Relaxed structures: Au(001) on MoN(0001) (δ-MoN structure)

The metal film is strained to fit the substrate, and the learned potential PET-MAD placed it. DFT then relaxed the substrate's upper half and the film's two nearest planes, with the rest of the film rigid.

The substrate's slab alone (48 Mo and 48 N atoms), relaxed in r2SCAN+rVV10:
96
Lattice="5.7234 0 0 -2.8617 14.8699 0 0 0 29.7612" pbc="T T F"
N 1.433 0.835 5.507
N 4.284 0.833 5.5
N 2.853 3.297 5.509
N 1.422 5.79 5.5
N 4.294 5.792 5.507
N -0.009 8.253 5.509
N -1.439 10.746 5.5
N 1.433 10.748 5.507
N 2.853 13.21 5.509
Mo 2.859 0.045 6.609
Mo 1.474 2.451 6.612
Mo 4.248 2.454 6.607
Mo -0.003 5.002 6.609
Mo -1.388 7.408 6.612
Mo 1.387 7.411 6.607
Mo 2.859 9.958 6.609
Mo -1.475 12.368 6.607
Mo 1.474 12.365 6.612
Mo 5.722 0 6.669
Mo 2.86 4.957 6.669
Mo -0.001 9.913 6.669
N 0.003 3.298 7.914
N 2.865 8.255 7.914
N 0.003 13.212 7.914
N 1.44 0.821 8.093
N 4.271 0.84 8.061
N 2.863 3.303 8.106
N 1.409 5.797 8.061
N 4.302 5.777 8.093
N 0.001 8.26 8.106
N 1.44 10.734 8.093
N -1.452 10.754 8.061
N 2.863 13.216 8.106
Mo 1.321 2.517 9.449
Mo 4.182 7.473 9.449
Mo 1.321 12.43 9.449
Mo 5.654 0.058 9.484
Mo 4.413 2.506 9.453
Mo 0.048 4.83 9.457
Mo 2.792 5.015 9.484
Mo 1.551 7.462 9.453
Mo 2.91 9.787 9.457
Mo -0.07 9.971 9.484
Mo -1.311 12.419 9.453
Mo 0.048 14.743 9.457
N 2.862 1.652 10.747
N 0 6.609 10.747
N 2.862 11.566 10.747
N 0 1.651 10.925
N 1.432 4.131 10.925
N 4.292 4.131 10.925
N 2.862 6.608 10.925
N -1.43 9.088 10.925
N 1.43 9.088 10.925
N 0 11.565 10.925
N -1.432 14.044 10.925
N 1.432 14.044 10.925
Mo 2.843 0.135 12.288
Mo 1.479 2.418 12.268
Mo 4.227 2.41 12.273
Mo 2.889 4.944 12.286
Mo -0.018 5.091 12.288
Mo -1.383 7.374 12.268
Mo 1.365 7.367 12.273
Mo 0.027 9.9 12.286
Mo 2.843 10.048 12.288
Mo -1.497 12.323 12.273
Mo 1.479 12.331 12.268
Mo -2.834 14.857 12.286
N 4.307 0.839 13.704
N -0.009 3.325 13.672
N 1.446 5.795 13.704
N 2.853 8.281 13.672
N -1.416 10.752 13.704
N -0.009 13.238 13.672
N 1.425 0.839 13.761
N 4.287 5.796 13.761
N 1.426 10.753 13.761
Mo 1.454 2.534 14.991
Mo -1.408 7.49 14.991
Mo 1.454 12.447 14.991
Mo 2.899 0.019 15.077
Mo 5.704 0.053 15.109
Mo 4.296 2.472 15.075
Mo 0.038 4.976 15.077
Mo 2.842 5.009 15.109
Mo 1.435 7.429 15.075
Mo 2.899 9.933 15.077
Mo -0.019 9.966 15.109
Mo -1.427 12.386 15.075
N 2.855 3.319 16.066
N -0.007 8.276 16.066
N 2.855 13.232 16.066
N 4.298 0.86 16.213
N 1.437 5.816 16.213
N -1.425 10.773 16.213

The strained film alone (40 Au atoms), relaxed in r2SCAN+rVV10:
40
Lattice="5.7234 0 0 -2.8617 14.8699 0 0 0 29.7612" pbc="T T F"
Au 1.955 0.61 18.499
Au 4.817 0.61 18.499
Au 1.955 3.584 18.499
Au 4.817 3.584 18.499
Au -0.907 6.558 18.499
Au 1.955 6.558 18.499
Au -0.907 9.532 18.499
Au 1.955 9.532 18.499
Au -0.907 12.506 18.499
Au 1.955 12.506 18.499
Au 0.525 2.099 20.509
Au 3.387 2.099 20.509
Au 0.525 5.073 20.509
Au 3.387 5.073 20.509
Au 0.525 8.047 20.509
Au 3.387 8.047 20.509
Au 0.525 11.021 20.509
Au 3.387 11.021 20.509
Au -2.336 13.995 20.509
Au 0.525 13.995 20.509
Au 1.96 0.617 22.54
Au 4.822 0.617 22.54
Au 1.96 3.591 22.54
Au 4.822 3.591 22.54
Au -0.902 6.565 22.54
Au 1.96 6.565 22.54
Au -0.902 9.539 22.54
Au 1.96 9.539 22.54
Au -0.902 12.512 22.54
Au 1.96 12.512 22.54
Au 0.529 2.103 24.59
Au 3.391 2.103 24.59
Au 0.529 5.077 24.59
Au 3.391 5.077 24.59
Au 0.529 8.052 24.59
Au 3.391 8.052 24.59
Au 0.529 11.025 24.59
Au 3.391 11.025 24.59
Au -2.333 13.999 24.59
Au 0.529 13.999 24.59
